Relaxed structures: P42/mnm IrO2(100) on C2/m NbSb2(001)

4 cells of IrO2(100) on 3 of NbSb2(001), with [011] along [110]; the film is strained by +0.2% and −0.5% in the plane and +0.2% along its normal. The learned potential PET-MAD placed the film on the substrate, for up to three pairs of terminations. DFT then relaxed up to 6 Å on each side of the interface, with the rest of the substrate held and the rest of the film rigid, and the same atoms of each slab alone.

The interface (24 Ir, 12 Nb, 48 O and 24 Sb atoms), relaxed in r2SCAN+rVV10:
108
Lattice="-1.8289 5.131 0 -9.1446 -5.131 0 0 0 40.32" pbc="T T F"
Sb -9.147 0.572 6.565
Sb -5.489 0.572 6.565
Sb -1.831 0.572 6.565
Sb -9.145 -2.389 7.277
Sb -5.487 -2.389 7.277
Sb -3.659 2.742 7.277
Nb -7.315 -3.397 9.256
Nb -5.486 1.734 9.256
Nb -1.828 1.734 9.256
Sb -7.315 -0.475 9.806
Sb -3.657 -0.476 9.806
Sb -1.828 4.656 9.806
Sb -9.145 -2.754 11.437
Sb -5.487 -2.754 11.437
Sb -3.658 2.377 11.437
Nb -9.145 0.176 12.017
Nb -5.487 0.176 12.017
Nb -1.829 0.176 12.017
Sb -7.316 -0.72 14.001
Sb -3.658 -0.72 14.001
Sb -1.829 4.411 14.001
Sb -7.316 -3.475 14.515
Sb -5.487 1.656 14.515
Sb -1.829 1.656 14.515
Nb -9.166 -4.362 16.538
Nb -7.318 0.791 16.452
Nb -3.62 0.756 16.546
Sb -9.204 -1.407 17.023
Sb -5.44 -1.392 17.045
Sb -3.624 3.759 16.983
Sb -5.502 1.557 18.474
Sb -7.364 -3.601 18.693
Sb -1.924 1.71 18.679
Nb -7.304 -0.684 19.059
Nb -10.357 -0.84 19.871
Nb -4.548 -0.74 20.096
O -1.006 0.534 20.278
O -8.611 -1.649 20.549
O -4.859 3.314 20.605
O -6.875 0.709 20.675
Ir -8.613 -3.643 21.304
Ir -5.023 1.424 21.343
Ir -3.142 3.944 21.361
Ir -6.811 -1.139 21.454
O -10.497 -0.419 22.004
O -5.049 -0.454 22.088
O -6.993 -2.951 22.217
O -3.346 2.162 22.18
O -9.791 -2.94 22.819
O -2.461 -0.341 22.865
O -6.137 2.22 22.89
O -7.899 -0.381 22.986
Ir -9.581 -1.127 23.676
Ir -4.077 -1.13 23.724
Ir -2.288 1.446 23.664
Ir -7.78 1.455 23.704
O -5.755 -1.877 24.525
O -9.426 0.676 24.516
O -3.917 0.689 24.529
O -2.11 3.252 24.483
O -8.51 -1.887 25.116
O -6.663 0.689 25.107
O -1.171 0.681 25.076
O -4.829 3.246 25.13
Ir -8.693 -3.679 25.931
Ir -6.864 -1.108 25.933
Ir -5.027 1.454 25.939
Ir -3.193 4.02 25.925
O -7.065 -2.895 26.783
O -10.723 -0.33 26.783
O -5.237 -0.33 26.783
O -3.408 2.236 26.783
O -9.811 -2.895 27.325
O -7.982 -0.33 27.325
O -2.496 -0.33 27.325
O -6.154 2.236 27.325
Ir -9.604 -1.116 28.176
Ir -4.117 -1.116 28.176
Ir -7.775 1.45 28.176
Ir -2.288 1.45 28.176
O -5.736 -1.899 29.039
O -9.394 0.666 29.039
O -3.907 0.666 29.039
O -2.078 3.232 29.039
O -8.48 -1.899 29.571
O -6.651 0.667 29.571
O -1.164 0.667 29.571
O -4.822 3.232 29.571
Ir -8.683 -3.686 30.435
Ir -6.854 -1.121 30.435
Ir -5.025 1.445 30.435
Ir -3.196 4.011 30.435
O -7.047 -2.914 31.284
O -10.704 -0.348 31.284
O -5.218 -0.348 31.284
O -3.389 2.217 31.284
O -9.787 -2.908 31.834
O -7.958 -0.343 31.834
O -2.471 -0.343 31.834
O -6.129 2.223 31.834
Ir -9.625 -1.091 32.683
Ir -4.138 -1.091 32.683
Ir -7.796 1.475 32.683
Ir -2.309 1.475 32.683
O -5.49 -2.068 33.689
O -9.148 0.498 33.689
O -3.661 0.498 33.689
O -1.832 3.063 33.689

The strained slab of P42/mnm IrO2(100) alone (24 Ir and 48 O atoms), relaxed in r2SCAN+rVV10:
72
Lattice="-1.8289 5.131 0 -9.1446 -5.131 0 0 0 26.88" pbc="T T F"
O -8.374 -2.001 6.902
O -6.544 0.564 6.903
O -1.058 0.564 6.903
O -4.715 3.13 6.902
Ir -8.725 -3.682 7.823
Ir -6.896 -1.117 7.823
Ir -5.067 1.449 7.823
Ir -3.238 4.014 7.823
O -7.042 -2.947 8.635
O -10.7 -0.381 8.635
O -5.213 -0.381 8.635
O -3.384 2.184 8.635
O -9.781 -2.956 9.256
O -7.952 -0.391 9.256
O -2.465 -0.391 9.256
O -6.123 2.174 9.256
Ir -9.616 -1.141 10.06
Ir -4.13 -1.142 10.059
Ir -7.787 1.424 10.06
Ir -2.301 1.424 10.06
O -5.757 -1.919 10.913
O -9.414 0.646 10.912
O -3.928 0.646 10.912
O -2.099 3.212 10.912
O -8.495 -1.925 11.47
O -6.665 0.641 11.471
O -1.179 0.641 11.47
O -4.837 3.207 11.47
Ir -8.703 -3.708 12.319
Ir -6.874 -1.142 12.319
Ir -5.045 1.423 12.319
Ir -3.216 3.989 12.319
O -7.08 -2.927 13.167
O -10.738 -0.361 13.167
O -5.251 -0.361 13.167
O -3.422 2.204 13.167
O -9.826 -2.927 13.709
O -7.997 -0.361 13.709
O -2.51 -0.361 13.709
O -6.168 2.204 13.709
Ir -9.618 -1.147 14.559
Ir -4.132 -1.147 14.559
Ir -7.789 1.418 14.559
Ir -2.303 1.418 14.559
O -5.75 -1.931 15.423
O -9.408 0.635 15.423
O -3.922 0.635 15.423
O -2.093 3.2 15.423
O -8.494 -1.93 15.955
O -6.665 0.635 15.955
O -1.178 0.635 15.955
O -4.836 3.201 15.955
Ir -8.697 -3.718 16.819
Ir -6.869 -1.152 16.819
Ir -5.04 1.413 16.819
Ir -3.211 3.979 16.819
O -7.061 -2.945 17.668
O -10.719 -0.38 17.668
O -5.232 -0.38 17.668
O -3.403 2.186 17.668
O -9.801 -2.94 18.218
O -7.972 -0.374 18.218
O -2.485 -0.374 18.218
O -6.143 2.191 18.218
Ir -9.639 -1.122 19.067
Ir -4.153 -1.122 19.067
Ir -7.81 1.443 19.067
Ir -2.324 1.443 19.067
O -5.504 -2.099 20.073
O -9.162 0.466 20.073
O -3.676 0.466 20.073
O -1.847 3.032 20.073
